Relaxed structures from a DFT study of atomic Zn adsorbed on Co(0001)

They can include metastable forms and reference structures, such as a clean host or a free molecule. Learned potentials proposed many of the starting structures, and made any amorphous part.

A slab (Co64Zn, net moment 103.7 μB), relaxed in rev-vdW-DF2 with the first 32 atoms held:
65
Lattice="9.913 0 0 -4.9565 8.5849 0 0 0 20" pbc="T T F"
Co 0 1.431 6
Co 2.478 1.431 6
Co 4.957 1.431 6
Co 7.435 1.431 6
Co -1.239 3.577 6
Co 1.239 3.577 6
Co 3.717 3.577 6
Co 6.196 3.577 6
Co -2.478 5.723 6
Co 0 5.723 6
Co 2.478 5.723 6
Co 4.957 5.723 6
Co -3.717 7.87 6
Co -1.239 7.87 6
Co 1.239 7.87 6
Co 3.717 7.87 6
Co 1.239 0.715 8.001
Co 3.717 0.715 8.001
Co 6.196 0.715 8.001
Co 8.674 0.715 8.001
Co 0 2.862 8.001
Co 2.478 2.862 8.001
Co 4.957 2.862 8.001
Co 7.435 2.862 8.001
Co -1.239 5.008 8.001
Co 1.239 5.008 8.001
Co 3.717 5.008 8.001
Co 6.196 5.008 8.001
Co -2.478 7.154 8.001
Co 0 7.154 8.001
Co 2.478 7.154 8.001
Co 4.957 7.154 8.001
Co 0.008 1.426 10.04
Co 2.486 1.426 10.042
Co 4.965 1.426 10.041
Co 7.442 1.428 10.037
Co -1.233 3.573 10.043
Co 1.245 3.573 10.041
Co 3.725 3.572 10.042
Co 6.205 3.572 10.043
Co -2.47 5.719 10.039
Co 0.006 5.72 10.043
Co 2.486 5.719 10.04
Co 4.966 5.72 10.042
Co -3.71 7.863 10.042
Co -1.23 7.864 10.043
Co 1.246 7.864 10.037
Co 3.728 7.863 10.037
Co 1.244 0.712 11.982
Co 3.72 0.713 11.983
Co 6.18 0.725 11.984
Co 8.697 0.724 11.983
Co 0.004 2.861 11.983
Co 2.482 2.859 11.983
Co 4.959 2.86 11.983
Co 7.439 2.851 11.991
Co -1.235 5.005 11.979
Co 1.242 5.004 11.983
Co 3.723 5.004 11.982
Co 6.2 5.005 11.978
Co 2.482 7.13 11.983
Co -2.474 7.151 11.978
Co 0.011 7.156 11.991
Co 4.955 7.155 11.99
Zn 7.436 0 13.978

A slab (Co64Zn, net moment 103.6 μB), relaxed in rev-vdW-DF2 with the first 32 atoms held:
65
Lattice="9.913 0 0 -4.9565 8.5849 0 0 0 20" pbc="T T F"
Co 0 1.431 6
Co 2.478 1.431 6
Co 4.957 1.431 6
Co 7.435 1.431 6
Co -1.239 3.577 6
Co 1.239 3.577 6
Co 3.717 3.577 6
Co 6.196 3.577 6
Co -2.478 5.723 6
Co 0 5.723 6
Co 2.478 5.723 6
Co 4.957 5.723 6
Co -3.717 7.87 6
Co -1.239 7.87 6
Co 1.239 7.87 6
Co 3.717 7.87 6
Co 1.239 0.715 8.001
Co 3.717 0.715 8.001
Co 6.196 0.715 8.001
Co 8.674 0.715 8.001
Co 0 2.862 8.001
Co 2.478 2.862 8.001
Co 4.957 2.862 8.001
Co 7.435 2.862 8.001
Co -1.239 5.008 8.001
Co 1.239 5.008 8.001
Co 3.717 5.008 8.001
Co 6.196 5.008 8.001
Co -2.478 7.154 8.001
Co 0 7.154 8.001
Co 2.478 7.154 8.001
Co 4.957 7.154 8.001
Co 0.007 1.425 10.041
Co 2.486 1.426 10.042
Co 4.964 1.426 10.04
Co 7.442 1.429 10.049
Co -1.231 3.57 10.04
Co 1.247 3.572 10.041
Co 3.725 3.572 10.042
Co 6.203 3.57 10.039
Co -2.47 5.718 10.042
Co 0.011 5.719 10.039
Co 2.486 5.719 10.041
Co 4.963 5.72 10.04
Co -3.712 7.865 10.04
Co -1.23 7.866 10.039
Co 1.244 7.864 10.049
Co 3.727 7.863 10.05
Co 1.243 0.713 11.981
Co 3.722 0.714 11.982
Co 6.199 0.712 11.986
Co 8.678 0.713 11.986
Co 0.006 2.858 11.981
Co 2.483 2.858 11.981
Co 4.96 2.857 11.982
Co 7.439 2.865 11.996
Co -1.217 4.994 11.983
Co 1.245 5.004 11.981
Co 3.721 5.005 11.98
Co 6.181 4.994 11.984
Co -0.001 7.148 11.996
Co 4.966 7.149 11.997
Co -2.474 7.171 11.983
Co 2.482 7.151 11.986
Zn -2.471 5.72 13.975

A slab (Co64Zn, net moment 103.6 μB), relaxed in rev-vdW-DF2 with the first 32 atoms held:
65
Lattice="9.913 0 0 -4.9565 8.5849 0 0 0 20" pbc="T T F"
Co 0 1.431 6
Co 2.478 1.431 6
Co 4.957 1.431 6
Co 7.435 1.431 6
Co -1.239 3.577 6
Co 1.239 3.577 6
Co 3.717 3.577 6
Co 6.196 3.577 6
Co -2.478 5.723 6
Co 0 5.723 6
Co 2.478 5.723 6
Co 4.957 5.723 6
Co -3.717 7.87 6
Co -1.239 7.87 6
Co 1.239 7.87 6
Co 3.717 7.87 6
Co 1.239 0.715 8.001
Co 3.717 0.715 8.001
Co 6.196 0.715 8.001
Co 8.674 0.715 8.001
Co 0 2.862 8.001
Co 2.478 2.862 8.001
Co 4.957 2.862 8.001
Co 7.435 2.862 8.001
Co -1.239 5.008 8.001
Co 1.239 5.008 8.001
Co 3.717 5.008 8.001
Co 6.196 5.008 8.001
Co -2.478 7.154 8.001
Co 0 7.154 8.001
Co 2.478 7.154 8.001
Co 4.957 7.154 8.001
Co 0.008 1.426 10.04
Co 2.486 1.426 10.038
Co 4.964 1.429 10.047
Co 7.442 1.425 10.038
Co -1.232 3.573 10.04
Co 1.248 3.573 10.04
Co 3.725 3.571 10.038
Co 6.204 3.57 10.038
Co -2.468 5.72 10.038
Co 0.008 5.72 10.038
Co 2.485 5.721 10.038
Co 4.964 5.719 10.04
Co -3.708 7.866 10.038
Co -1.234 7.864 10.046
Co 1.249 7.864 10.048
Co 3.723 7.865 10.038
Co 1.244 0.714 11.98
Co 3.721 0.713 11.984
Co 6.2 0.713 11.984
Co 8.678 0.714 11.979
Co 0.005 2.859 11.978
Co 2.482 2.858 11.98
Co 4.961 2.865 11.995
Co 7.44 2.858 11.979
Co -1.234 5.005 11.979
Co 1.243 5.005 11.979
Co 3.704 4.995 11.982
Co 6.217 4.996 11.983
Co -2.479 7.149 11.995
Co 2.487 7.149 11.996
Co 0.004 7.151 11.984
Co 4.961 7.172 11.983
Zn 4.961 5.721 13.979
